Relaxed surfaces of W12S24Mg9Cl16O2H2 (P3)

Miller indices refer to the conventional cell with roughly a = 11.0 Å, c = 12.9 Å. A slab's termination, or an adsorbate's site, needn't be the most stable one. Unless it was free, the lattice is the bulk crystal's, which may come from another functional.

A (0001) slab (16 Cl, 2 H, 9 Mg, 2 O, 24 S and 12 W atoms), relaxed in r2SCAN with the first 23 atoms held:
65
Lattice="10.9569 0 0 -5.4784 9.4889 0 0 0 24.1413" pbc="T T F"
O 5.478 3.163 9.627
O 0 6.326 9.607
Cl 0 0 10.135
Cl -1.838 3.213 10.142
Cl 1.837 3.213 10.142
Cl -3.615 6.291 10.142
Cl 3.614 6.291 10.142
Cl -1.777 9.474 10.142
Cl 1.777 9.474 10.142
H 5.478 3.163 10.594
H 0 6.326 10.574
S 0 0 13.646
S 5.48 0 13.629
S 2.736 1.58 13.631
S 8.221 1.579 13.631
S 0 3.157 13.631
S 5.478 3.163 13.624
S -2.74 4.746 13.629
S 2.738 4.743 13.629
S 0 6.326 13.623
S 5.479 6.33 13.631
S -2.744 7.91 13.631
S 2.744 7.911 13.631
Cl 5.479 0.998 7.396
Cl 0 4.185 7.367
Cl 3.604 4.245 7.396
Cl 7.353 4.245 7.396
Cl -1.854 7.396 7.367
Cl 1.854 7.396 7.367
Cl 1.861 1.074 7.466
Cl 9.096 1.075 7.466
Cl 5.478 7.34 7.466
Mg 0 2.109 8.762
Mg 3.793 2.19 8.777
Mg 7.164 2.19 8.777
Mg 5.478 5.109 8.777
Mg -1.695 5.348 8.774
Mg 1.694 5.348 8.774
Mg 0 8.283 8.774
Mg -3.652 8.434 8.762
Mg 3.652 8.434 8.762
W 1.827 0 15.202
W 7.305 0 15.197
W -0.913 1.583 15.202
W 4.564 1.579 15.193
W 1.826 3.163 15.197
W 7.307 3.162 15.193
W -0.914 4.742 15.192
W 4.564 4.747 15.193
W -3.652 6.326 15.197
W 1.829 6.326 15.192
W -0.915 7.909 15.192
W 4.565 7.907 15.202
S 0 0 16.769
S 5.477 0 16.76
S 2.741 1.583 16.764
S 8.215 1.582 16.764
S 0 3.167 16.764
S 5.478 3.163 16.754
S -2.738 4.743 16.76
S 2.74 4.746 16.76
S 0 6.326 16.754
S 5.479 6.323 16.764
S -2.736 7.905 16.764
S 2.736 7.906 16.764

A (0001) slab (16 Cl, 2 H, 9 Mg, 2 O, 24 S and 12 W atoms), relaxed in r2SCAN with the first 21 atoms held:
65
Lattice="10.9569 0 0 -5.4784 9.4889 0 0 0 24.7787" pbc="T T F"
S 0 0 10.518
S 2.743 1.584 10.51
S 8.213 1.584 10.51
S 0 3.164 10.509
S 5.478 3.163 10.503
S -2.736 4.744 10.506
S 2.738 4.747 10.506
S 0 6.326 10.502
S 5.479 6.321 10.51
S -2.738 7.907 10.509
S 2.738 7.907 10.509
S -0.002 9.487 10.506
Cl 5.478 1.004 14.211
Cl 0 4.189 14.185
Cl 3.609 4.242 14.211
Cl 7.348 4.242 14.211
Cl -1.851 7.395 14.185
Cl 1.851 7.394 14.185
Cl 1.858 1.072 14.278
Cl 9.099 1.073 14.278
Cl 5.478 7.344 14.278
S 0 0 7.382
S 5.479 0 7.375
S 2.738 1.581 7.378
S 8.219 1.581 7.378
S 0 3.159 7.377
S 5.478 3.163 7.375
S -2.739 4.746 7.375
S 2.738 4.744 7.375
S 0 6.326 7.374
S 5.478 6.328 7.378
S -2.742 7.909 7.377
S 2.742 7.909 7.377
W 1.826 0.001 8.947
W 7.304 0 8.943
W 4.566 1.581 8.94
W 10.043 1.581 8.947
W 1.826 3.163 8.943
W 7.305 3.164 8.94
W -0.913 4.743 8.939
W 4.565 4.745 8.94
W -3.652 6.326 8.943
W 1.827 6.327 8.939
W -0.914 7.907 8.939
W 4.566 7.907 8.947
Mg 0 2.107 15.585
Mg 3.787 2.187 15.586
Mg 7.17 2.187 15.586
Mg 5.478 5.116 15.586
Mg -1.699 5.345 15.583
Mg 1.699 5.345 15.583
Mg 0 8.288 15.583
Mg -3.654 8.436 15.585
Mg 3.654 8.436 15.585
O 5.478 3.163 16.426
O 0 6.326 16.407
Cl 0 0 16.974
Cl -1.84 3.216 16.961
Cl 1.84 3.216 16.96
Cl -3.613 6.288 16.96
Cl 3.613 6.288 16.961
Cl -1.773 9.474 16.961
Cl 1.773 9.474 16.96
H 5.478 3.163 17.39
H 0 6.326 17.371
